Relaxed surfaces of Ni2TiSi (Fm-3m)

Miller indices refer to the conventional cell with roughly a = 5.8 Å. A slab's termination, or an adsorbate's site, needn't be the most stable one. Unless it was free, the lattice is the bulk crystal's, which may come from another functional.

A (110) slab (14 Ni, 7 Si and 7 Ti atoms), relaxed in r2SCAN:
28
Lattice="4.0613 0 0 0 5.7435 0 0 0 26.8839" pbc="T T F"
Ti 0 2.872 7.221
Si 0 0 7.44
Ni 2.031 1.392 7.477
Ni 2.031 4.352 7.477
Ni 0 1.548 9.307
Si 2.031 2.872 9.348
Ni 0 4.195 9.307
Ti 2.031 0 9.431
Si 0 0 11.383
Ni 2.031 1.471 11.44
Ti 0 2.872 11.412
Ni 2.031 4.273 11.44
Ti 2.031 0 13.442
Ni 0 1.397 13.442
Si 2.031 2.872 13.442
Ni 0 4.347 13.442
Ni 2.031 1.471 15.444
Ni 2.031 4.273 15.444
Si 0 0 15.501
Ti 0 2.872 15.472
Ti 2.031 0 17.453
Si 2.031 2.872 17.536
Ni 0 1.548 17.577
Ni 0 4.195 17.577
Si 0 0 19.444
Ni 2.031 1.392 19.407
Ni 2.031 4.352 19.407
Ti 0 2.872 19.663

A (331) slab (16 Ni, 8 Si and 8 Ti atoms), relaxed in r2SCAN with the first 12 atoms held:
32
Lattice="4.0613 0 0 2.0306 8.8514 0 0 0 24.9118" pbc="T T F"
Si 4.061 6.522 10.644
Ni 2.031 5.124 10.974
Ti 4.061 3.727 11.303
Ni 2.031 2.329 11.632
Si 4.061 0.932 11.962
Ni 4.061 8.386 12.291
Ti 2.031 6.988 12.621
Ni 4.061 5.59 12.95
Si 2.031 4.193 13.279
Ni 4.061 2.795 13.609
Ti 2.031 1.398 13.938
Ni 0 0 14.268
Ti 4.061 2.743 7.493
Ni 2.031 1.367 7.842
Si 0 0 8.089
Ni 4.061 7.511 8.466
Ti 2.031 6.013 8.559
Ni 4.061 4.692 8.961
Si 2.031 3.279 9.291
Ni 4.061 1.846 9.715
Ti 2.031 0.445 10.041
Ni 2.031 7.778 10.257
Si 4.061 7.432 14.573
Ni 2.031 6.079 14.881
Ti 4.061 4.481 15.252
Si 4.061 1.785 16.003
Ni 2.031 0.339 16.125
Ni 2.031 2.873 16.276
Ti 2.031 7.877 16.643
Ni 4.061 6.481 16.68
Si 2.031 5.086 17.071
Ni 4.061 3.948 17.376

A (111) slab (10 Ni, 5 Si and 5 Ti atoms), relaxed in r2SCAN with the first 8 atoms held:
20
Lattice="4.0613 0 0 -2.0306 3.5172 0 0 0 30.4511" pbc="T T F"
Si 0 2.345 12.324
Ni 2.031 1.172 13.153
Ti 0 0 13.982
Ni 0 2.345 14.811
Si 2.031 1.172 15.64
Ni 0 0 16.469
Ti 0 2.345 17.298
Ni 2.031 1.172 18.127
Ti 0 2.345 7.466
Ni 2.031 1.172 8.127
Si 0 0 8.945
Ni 0 2.345 9.903
Ti 2.031 1.172 10.65
Ni 0 0 11.457
Si 0 0 19.006
Ni 0 2.345 19.702
Ti 2.031 1.172 20.653
Ni 0 0 21.799
Si 0 2.345 22.252
Ni 2.031 1.172 22.853

A (311) slab (28 Ni, 14 Si and 14 Ti atoms), relaxed in r2SCAN:
56
Lattice="7.0344 0 0 2.3448 7.7768 0 0 0 26.8222" pbc="T T F"
Ti 2.354 3.701 7.557
Ni 5.579 0.269 7.975
Ni 6.971 4.361 8.116
Si 3.327 1.134 8.29
Si 4.571 4.971 8.269
Ni 4.012 7.259 8.616
Ni 1.04 1.977 8.681
Ni 1.965 5.774 8.71
Ti 5.622 2.511 8.833
Ti 6.512 6.535 9.149
Ni 3.353 3.15 9.688
Si 6.825 0.092 9.886
Si 8.143 3.952 10.011
Ni 5.728 4.502 10.424
Ni 4.588 0.865 10.496
Ti 3.506 5.542 10.698
Ti 2.143 1.224 10.756
Ni 6.792 2.211 10.998
Ni 8.134 6.068 11.245
Si 4.607 2.865 11.754
Si 5.841 6.715 11.761
Ni 2.373 3.608 12.06
Ni 3.547 7.378 12.355
Ti 5.906 0.406 12.51
Ti 6.987 4.226 12.462
Ni 3.47 1.075 12.915
Ni 4.616 4.937 13.028
Si 1.172 1.767 13.411
Si 2.345 5.656 13.411
Ni 7.108 6.375 13.794
Ni 5.909 2.46 13.907
Ti 3.473 3.129 14.312
Ti 4.737 7.085 14.36
Ni 8.177 3.933 14.467
Ni 9.351 7.704 14.763
Si 4.772 0.67 15.068
Si 5.883 4.597 15.061
Ni 3.59 5.244 15.577
Ni 2.588 1.324 15.824
Ti 7.237 2.311 16.066
Ti 8.218 5.77 16.124
Ni 4.792 2.67 16.326
Ni 5.996 6.809 16.398
Si 3.581 7.36 16.811
Si 2.555 3.443 16.936
Ni 6.026 0.385 17.134
Ti 5.212 4.776 17.674
Ti 3.758 1.024 17.99
Ni 1.305 1.558 18.141
Ni 2.725 5.538 18.112
Ni 7.712 4.053 18.206
Si 6.052 2.401 18.532
Si 7.153 6.341 18.553
Ni 4.753 6.951 18.706
Ni 3.8 3.266 18.847
Ti 2.336 7.611 19.266
